Relaxed structures: β-Al0.75Ga1.25O3/β-Ga2O3 on β-Al0.25In0.25Ga1.5O3(010)

Each layer is strained to the substrate's lattice, and an alloy is one ordered cell. In a superlattice, the layers' middles were held while the interfaces relaxed.

A superlattice of the two layers (Al10Ga46O84), relaxed in r2SCAN:
140
Lattice="5.838 0 0 -2.8594 12.0453 0 0 0 20.871" pbc="T T T"
O 0.204 1.971 0.036
O 2.802 2.143 0.027
Al 2.991 4.106 0
O 1.528 0.039 1.454
O 4.33 0.053 1.462
Al 1.426 1.939 1.477
O 1.619 3.907 1.469
O 4.176 4.074 1.472
Ga -0.001 4.897 1.467
Ga 2.95 7.074 1.469
O -1.254 7.943 1.52
O 1.354 8.089 1.509
Ga 1.579 10.137 1.461
Ga 4.414 1.148 2.934
O 0.236 1.973 2.942
O 2.79 2.137 2.942
Al 2.99 4.104 2.943
O 0.073 6.005 2.934
O 2.879 5.982 2.943
O 0.149 9.906 2.94
O 2.823 10.096 2.939
Ga -1.396 10.992 2.935
Al -0.033 7.903 2.955
O 1.53 0.044 4.411
O 4.329 0.059 4.411
Al 1.423 1.944 4.411
O 1.619 3.908 4.411
O 4.185 4.064 4.411
Ga 0.002 4.91 4.411
Ga 2.959 7.09 4.411
O -1.222 7.927 4.411
O 1.335 8.076 4.411
Ga 1.569 10.133 4.411
Ga 4.412 1.155 5.881
O 0.236 1.976 5.881
O 2.789 2.141 5.881
Al 2.992 4.107 5.881
O 0.075 6.008 5.881
O 2.886 5.989 5.881
Al -0.038 7.9 5.881
O 0.146 9.902 5.881
O 2.822 10.084 5.881
Ga -1.401 10.99 5.881
O 4.323 0.048 7.347
Al 1.426 1.938 7.339
O 1.62 3.914 7.347
O 4.187 4.077 7.343
O -1.223 7.932 7.345
O 1.336 8.075 7.345
O 1.528 0.034 7.361
Ga 0.005 4.916 7.356
Ga 2.962 7.09 7.352
Ga 1.568 10.132 7.352
Ga 4.396 1.132 8.825
O 0.202 1.972 8.77
O 2.803 2.143 8.779
Al 2.995 4.112 8.805
O 0.079 6.024 8.826
O 2.889 5.995 8.829
Al -0.03 7.912 8.807
O 0.15 9.899 8.823
O 2.812 10.081 8.83
Ga -1.404 10.964 8.824
O 4.215 4.062 10.249
O 4.329 0.052 10.312
Ga 1.393 1.924 10.3
O 1.621 3.944 10.264
Ga 0.011 4.93 10.299
Ga 2.957 7.102 10.296
O -1.242 7.955 10.253
O 1.352 8.094 10.263
Ga 1.576 10.13 10.316
O -1.344 12.017 10.326
Ga 4.386 1.096 11.818
O 0.165 1.984 11.808
O 2.801 2.104 11.807
Ga 3.026 4.121 11.793
O 0.074 5.969 11.813
O 2.901 6.066 11.813
Ga -0.051 7.917 11.791
O 0.173 9.943 11.808
O 2.809 10.069 11.815
Ga -1.412 10.954 11.819
O 4.327 0.038 13.319
Ga 1.391 1.917 13.316
O 1.61 3.931 13.317
O 4.239 4.055 13.312
Ga 0.023 4.928 13.322
Ga 2.955 7.114 13.319
O -1.261 7.987 13.311
O 1.368 8.113 13.314
Ga 1.585 10.129 13.32
O -1.351 12.009 13.321
Ga 4.386 1.088 14.826
O 0.169 1.963 14.826
O 2.801 2.093 14.826
Ga 3.019 4.114 14.826
O 0.08 5.981 14.826
O 2.899 6.064 14.826
Ga -0.04 7.931 14.826
O 0.177 9.952 14.826
O 2.81 10.082 14.826
Ga -1.407 10.957 14.826
O 4.328 0.042 16.337
Ga 1.39 1.909 16.337
O 1.607 3.929 16.337
O 4.239 4.059 16.337
Ga 0.022 4.935 16.337
Ga 2.956 7.11 16.337
O -1.261 7.986 16.337
O 1.372 8.116 16.337
Ga 1.589 10.136 16.337
O -1.35 12.004 16.337
Ga 4.388 1.096 17.842
O 2.801 2.101 17.85
O 2.894 6.053 17.839
O 0.176 9.95 17.849
O 2.809 10.086 17.844
Ga -1.407 10.957 17.845
O 0.166 1.984 17.852
Ga 3.023 4.11 17.86
O 0.07 5.966 17.854
Ga -0.044 7.921 17.854
Ga 1.586 10.14 19.349
O -1.345 12.024 19.34
O 4.334 0.06 19.356
Ga 1.39 1.925 19.368
O 1.62 3.934 19.401
O 4.203 4.054 19.414
Ga 0.004 4.905 19.357
Ga 2.944 7.083 19.359
O -1.276 7.971 19.357
O 1.368 8.107 19.356
O 0.073 5.968 20.847
O 2.887 5.998 20.845
O 0.169 9.952 20.849
O 2.82 10.084 20.844
Ga 4.395 1.134 20.85
Ga -0.054 7.913 20.866
Ga -1.406 10.986 20.851
